Relaxed crystal structures

Pr2Fe2O3Se2 (I4/mmm), relaxed in r2SCAN:
{"group": "I4/mmm", "cell": {"a": 4.044, "c": 18.796}, "sites": [["Pr", "4e", 0, 0, 0.1853], ["Fe", "4c", 0, 0.5, 0], ["O", "2a", 0, 0, 0], ["O", "4d", 0, 0.5, 0.25], ["Se", "4e", 0, 0, 0.404]]}

Sr2Mn3Sb2O2 (I4/mmm), relaxed in r2SCAN:
{"group": "I4/mmm", "cell": {"a": 4.228, "c": 20.055}, "sites": [["Sr", "4e", 0, 0, 0.4199], ["Mn", "2a", 0, 0, 0], ["Mn", "4d", 0, 0.5, 0.25], ["O", "4c", 0, 0.5, 0], ["Sb", "4e", 0, 0, 0.1648]]}

Ba2Mn3Sb2O2 (I4/mmm), relaxed in r2SCAN:
{"group": "I4/mmm", "cell": {"a": 4.338, "c": 20.978}, "sites": [["Ba", "4e", 0, 0, 0.4176], ["Mn", "2a", 0, 0, 0], ["Mn", "4d", 0, 0.5, 0.25], ["O", "4c", 0, 0.5, 0], ["Sb", "4e", 0, 0, 0.1706]]}

Sr2Mn3Bi2O2 (I4/mmm), relaxed in r2SCAN:
{"group": "I4/mmm", "cell": {"a": 4.264, "c": 20.608}, "sites": [["Sr", "4e", 0, 0, 0.4226], ["Mn", "2a", 0, 0, 0], ["Mn", "4d", 0, 0.5, 0.25], ["O", "4c", 0, 0.5, 0], ["Bi", "4e", 0, 0, 0.1623]]}

Sr2MgMn2Bi2O2 (I4/mmm), relaxed in r2SCAN:
{"group": "I4/mmm", "cell": {"a": 4.231, "c": 20.806}, "sites": [["Sr", "4e", 0, 0, 0.4242], ["Mg", "2a", 0, 0, 0], ["Mn", "4d", 0, 0.5, 0.25], ["O", "4c", 0, 0.5, 0], ["Bi", "4e", 0, 0, 0.1628]]}

Ba2CaMn2Bi2O2 (I4/mmm), relaxed in r2SCAN:
{"group": "I4/mmm", "cell": {"a": 4.558, "c": 20.982}, "sites": [["Ba", "4e", 0, 0, 0.4195], ["Ca", "2a", 0, 0, 0], ["Mn", "4d", 0, 0.5, 0.25], ["O", "4c", 0, 0.5, 0], ["Bi", "4e", 0, 0, 0.1692]]}

Sr2MgMn2Sb2O2 (I4/mmm), relaxed in r2SCAN:
{"group": "I4/mmm", "cell": {"a": 4.201, "c": 20.297}, "sites": [["Sr", "4e", 0, 0, 0.4222], ["Mg", "2a", 0, 0, 0], ["Mn", "4d", 0, 0.5, 0.25], ["O", "4c", 0, 0.5, 0], ["Sb", "4e", 0, 0, 0.1654]]}

Ca2MgMn2As2O2 (I4/mmm), relaxed in r2SCAN:
{"group": "I4/mmm", "cell": {"a": 4.005, "c": 18.261}, "sites": [["Ca", "4e", 0, 0, 0.4196], ["Mg", "2a", 0, 0, 0], ["Mn", "4d", 0, 0.5, 0.25], ["O", "4c", 0, 0.5, 0], ["As", "4e", 0, 0, 0.1658]]}

Pr2Ti2O3Se2 (I4/mmm), relaxed in r2SCAN:
{"group": "I4/mmm", "cell": {"a": 4.098, "c": 18.65}, "sites": [["Pr", "4e", 0, 0, 0.1862], ["Ti", "4c", 0, 0.5, 0], ["O", "2a", 0, 0, 0], ["O", "4d", 0, 0.5, 0.25], ["Se", "4e", 0, 0, 0.4038]]}

La2V2O3Se2 (I4/mmm), relaxed in r2SCAN:
{"group": "I4/mmm", "cell": {"a": 4.12, "c": 18.227}, "sites": [["La", "4e", 0, 0, 0.1837], ["V", "4c", 0, 0.5, 0], ["O", "2a", 0, 0, 0], ["O", "4d", 0, 0.5, 0.25], ["Se", "4e", 0, 0, 0.4052]]}

Y2V2O3S2 (I4/mmm), relaxed in r2SCANh:
{"group": "I4/mmm", "cell": {"a": 3.979, "c": 16.812}, "sites": [["Y", "4e", 0, 0, 0.1872], ["V", "4c", 0, 0.5, 0], ["O", "2a", 0, 0, 0], ["O", "4d", 0, 0.5, 0.25], ["S", "4e", 0, 0, 0.403]]}

Sm2V2O3S2 (I4/mmm), relaxed in r2SCAN:
{"group": "I4/mmm", "cell": {"a": 4.013, "c": 17.022}, "sites": [["Sm", "4e", 0, 0, 0.1831], ["V", "4c", 0, 0.5, 0], ["O", "2a", 0, 0, 0], ["O", "4d", 0, 0.5, 0.25], ["S", "4e", 0, 0, 0.4056]]}

Ca2MgMn2As2O2 (I-4m2), relaxed in r2SCAN:
{"group": "I-4m2", "cell": {"a": 4.058, "c": 18.237}, "sites": [["Ca", "4e", 0, 0, 0.4164], ["Mn", "2a", 0, 0, 0], ["Mn", "2c", 0, 0.5, 0.25], ["Mg", "2d", 0, 0.5, 0.75], ["O", "4f", 0, 0.5, 0.0002], ["As", "4e", 0, 0, 0.1608]]}

Ca2MgMn2As2O2 (R-3m), relaxed in r2SCAN:
{"group": "R-3m", "cell": {"a": 3.404, "c": 43.094}, "sites": [["Mg", "3a", 0, 0, 0], ["Ca", "6c", 0, 0, 0.2748], ["Mn", "6c", 0, 0, 0.1905], ["As", "6c", 0, 0, 0.1084], ["O", "6c", 0, 0, 0.3602]]}
